Relaxed structures: Fm-3m HfN(100) on Im-3m Na(100)

8 cells of HfN(100) on 5 of Na(100), with [010] along [02-1]; the film is strained by +3.6% and +3.6% in the plane and −1.0% along its normal. The learned potential PET-MAD placed the film on the substrate, for up to three pairs of terminations. DFT then relaxed up to 6 Å on each side of the interface, with the rest of the substrate held and the rest of the film rigid, and the same atoms of each slab alone.

The interface (48 Hf, 48 N and 30 Na atoms), relaxed in r2SCAN+rVV10:
126
Lattice="4.1834 8.3667 0 -8.3667 4.1834 0 0 0 38.4" pbc="T T F"
Na -2.087 2.096 7.422
Na -6.27 6.28 7.422
Na -2.087 6.28 7.422
Na 2.096 6.28 7.422
Na -2.087 10.463 7.422
Na 0.001 0.002 9.577
Na -4.182 4.185 9.577
Na 0.001 4.185 9.577
Na -4.182 8.369 9.577
Na 0.001 8.368 9.577
Na -2.09 2.092 11.646
Na -6.273 6.276 11.646
Na -2.09 6.276 11.646
Na 2.094 6.276 11.646
Na -2.09 10.459 11.646
Na -8.325 4.206 14.034
Na -1.069 3.907 14.225
Na 0.42 7.351 14.241
Na -4.534 5.406 14.294
Na -2.967 8.705 14.26
Na -4.167 2.21 14.432
Na -6.204 8.473 14.443
Na -2.016 1.15 17.122
Na -6.229 3.245 17.137
Na -7.265 6.365 17.127
Na -5.16 10.576 17.134
Na -3.044 4.296 17.238
Na 0.06 5.361 17.234
Na -1.003 8.472 17.245
Na -4.118 7.405 17.253
N -2.027 1.155 19.793
Hf -4.117 2.2 19.825
N -6.208 3.243 19.794
Hf -0.975 3.239 19.823
Hf -8.303 4.291 19.812
N -3.071 4.288 19.8
Hf -5.17 5.33 19.824
N 0.069 5.337 19.8
N -7.253 6.384 19.793
Hf -2.025 6.382 19.832
N -4.121 7.428 19.801
Hf 1.117 7.434 19.824
Hf -6.211 8.474 19.825
N -0.98 8.477 19.801
Hf -3.077 9.526 19.825
N -5.166 10.564 19.794
N -4.118 2.199 21.924
N -0.979 3.244 21.923
N -8.302 4.291 21.918
N -5.165 5.335 21.924
N -2.026 6.383 21.927
N 1.112 7.43 21.923
N -6.21 8.474 21.924
N -3.073 9.521 21.924
Hf -2.022 1.153 22.043
Hf -6.215 3.246 22.043
Hf -3.07 4.291 22.043
Hf 0.065 5.337 22.043
Hf -7.257 6.379 22.043
Hf -4.119 7.427 22.043
Hf -0.982 8.474 22.043
Hf -5.163 10.57 22.043
Hf -4.119 2.199 24.202
Hf -0.981 3.244 24.202
Hf -8.302 4.291 24.201
Hf -5.166 5.336 24.202
Hf -2.027 6.383 24.203
Hf 1.112 7.43 24.202
Hf -6.211 8.475 24.202
Hf -3.073 9.522 24.202
N -2.028 1.154 24.27
N -6.21 3.245 24.27
N -3.073 4.291 24.27
N 0.065 5.337 24.27
N -7.256 6.383 24.27
N -4.119 7.429 24.27
N -0.981 8.475 24.27
N -5.165 10.566 24.27
Hf -2.027 1.154 26.439
N -4.119 2.2 26.439
Hf -6.211 3.245 26.439
N -0.981 3.245 26.439
N -8.302 4.291 26.439
Hf -3.073 4.291 26.439
N -5.165 5.337 26.439
Hf 0.064 5.337 26.439
Hf -7.256 6.383 26.439
N -2.027 6.383 26.439
Hf -4.119 7.429 26.439
N 1.11 7.429 26.439
N -6.211 8.475 26.439
Hf -0.981 8.475 26.439
N -3.073 9.52 26.439
Hf -5.165 10.566 26.439
N -2.025 1.153 28.695
Hf -4.118 2.198 28.668
N -6.208 3.245 28.695
Hf -0.98 3.244 28.668
Hf -8.301 4.289 28.668
N -3.07 4.291 28.695
Hf -5.163 5.335 28.668
N 0.067 5.337 28.695
N -7.254 6.382 28.695
Hf -2.026 6.381 28.668
N -4.116 7.428 28.695
Hf 1.111 7.427 28.668
Hf -6.209 8.473 28.668
N -0.979 8.474 28.695
Hf -3.072 9.519 28.668
N -5.162 10.566 28.695
Hf -2.023 1.152 30.796
Hf -6.206 3.244 30.796
Hf -3.069 4.29 30.796
Hf 0.069 5.336 30.796
Hf -7.252 6.382 30.796
Hf -4.114 7.427 30.796
Hf -0.977 8.473 30.796
Hf -5.16 10.565 30.796
N -4.113 2.2 30.969
N -0.975 3.245 30.969
N -8.296 4.291 30.969
N -5.159 5.337 30.969
N -2.021 6.383 30.969
N 1.116 7.429 30.969
N -6.205 8.475 30.969
N -3.067 9.521 30.969

The strained slab of Fm-3m HfN(100) alone (48 Hf and 48 N atoms), relaxed in r2SCAN+rVV10:
96
Lattice="4.1834 8.3667 0 -8.3667 4.1834 0 0 0 25.6" pbc="T T F"
N -2.026 1.157 7.214
N -6.21 3.249 7.214
N -3.072 4.295 7.214
N 0.065 5.341 7.214
N -7.256 6.386 7.214
N -4.118 7.432 7.214
N -0.981 8.478 7.214
N -5.164 10.57 7.214
Hf -4.119 2.203 7.371
Hf -0.981 3.249 7.371
Hf -8.302 4.295 7.371
Hf -5.164 5.341 7.371
Hf -2.027 6.386 7.371
Hf 1.111 7.432 7.371
Hf -6.21 8.478 7.371
Hf -3.073 9.524 7.371
N -4.119 2.203 9.432
N -0.982 3.249 9.432
N -8.303 4.295 9.432
N -5.165 5.341 9.432
N -2.028 6.387 9.432
N 1.11 7.433 9.432
N -6.211 8.478 9.432
N -3.073 9.524 9.432
Hf -2.028 1.157 9.524
Hf -6.211 3.249 9.524
Hf -3.073 4.295 9.524
Hf 0.064 5.341 9.524
Hf -7.257 6.387 9.524
Hf -4.119 7.433 9.524
Hf -0.982 8.478 9.524
Hf -5.165 10.57 9.524
N -2.029 1.158 11.744
Hf -4.12 2.204 11.661
N -6.212 3.249 11.744
Hf -0.983 3.249 11.661
Hf -8.304 4.295 11.661
N -3.074 4.295 11.744
Hf -5.166 5.341 11.661
N 0.063 5.341 11.744
N -7.258 6.387 11.744
Hf -2.029 6.387 11.661
N -4.12 7.433 11.744
Hf 1.109 7.433 11.661
Hf -6.212 8.479 11.661
N -0.983 8.479 11.744
Hf -3.074 9.525 11.661
N -5.166 10.57 11.744
Hf -2.029 1.158 13.912
N -4.12 2.204 13.912
Hf -6.212 3.25 13.912
N -0.983 3.25 13.912
N -8.304 4.295 13.912
Hf -3.074 4.295 13.912
N -5.166 5.341 13.912
Hf 0.063 5.341 13.912
Hf -7.258 6.387 13.912
N -2.029 6.387 13.912
Hf -4.12 7.433 13.912
N 1.109 7.433 13.912
N -6.212 8.479 13.912
Hf -0.983 8.479 13.912
N -3.074 9.525 13.912
Hf -5.166 10.571 13.912
Hf -4.119 2.202 16.141
Hf -0.982 3.248 16.141
Hf -8.302 4.293 16.141
Hf -5.165 5.339 16.141
Hf -2.027 6.385 16.141
Hf 1.11 7.431 16.141
Hf -6.211 8.477 16.141
Hf -3.073 9.523 16.141
N -2.026 1.157 16.168
N -6.209 3.249 16.168
N -3.072 4.295 16.168
N 0.066 5.341 16.168
N -7.255 6.387 16.168
N -4.118 7.432 16.168
N -0.98 8.478 16.168
N -5.163 10.57 16.168
Hf -2.024 1.157 18.269
Hf -6.207 3.248 18.269
Hf -3.07 4.294 18.269
Hf 0.068 5.34 18.269
Hf -7.253 6.386 18.269
Hf -4.116 7.432 18.269
Hf -0.978 8.477 18.269
Hf -5.162 10.569 18.269
N -4.114 2.204 18.442
N -0.977 3.25 18.442
N -8.298 4.295 18.442
N -5.16 5.341 18.442
N -2.023 6.387 18.442
N 1.115 7.433 18.442
N -6.206 8.479 18.442
N -3.068 9.525 18.442
